Relaxed surfaces of MoF6 (Im-3m)

Miller indices refer to the conventional cell with roughly a = 6.3 Å. A slab's termination, or an adsorbate's site, needn't be the most stable one. Unless it was free, the lattice is the bulk crystal's, which may come from another functional.

A (110) slab (24 F and 4 Mo atoms), relaxed in r2SCAN+rVV10:
28
Lattice="5.4771 0 0 -1.8257 5.1639 0 0 0 30.5818" pbc="T T F"
F 2.887 1.831 7.297
F 0.764 3.333 7.297
F 0.771 1.09 8.595
Mo 1.826 2.582 8.586
F 2.881 4.074 8.595
F 2.879 1.837 9.881
F 0.773 3.327 9.881
F 4.422 0.746 11.765
F -0.77 4.417 11.765
Mo 0 0 13.058
F 1.056 1.493 13.058
F 2.596 3.671 13.058
F 4.422 0.746 14.351
F -0.77 4.418 14.351
F 2.881 1.836 16.231
F 0.77 3.328 16.231
F 0.77 1.089 17.524
Mo 1.826 2.582 17.524
F 2.881 4.075 17.524
F 2.881 1.836 18.817
F 0.77 3.328 18.817
F 4.424 0.745 20.7
F -0.773 4.419 20.7
Mo 0 0 21.996
F 1.055 1.492 21.986
F 2.596 3.672 21.986
F 4.415 0.751 23.284
F -0.764 4.413 23.284
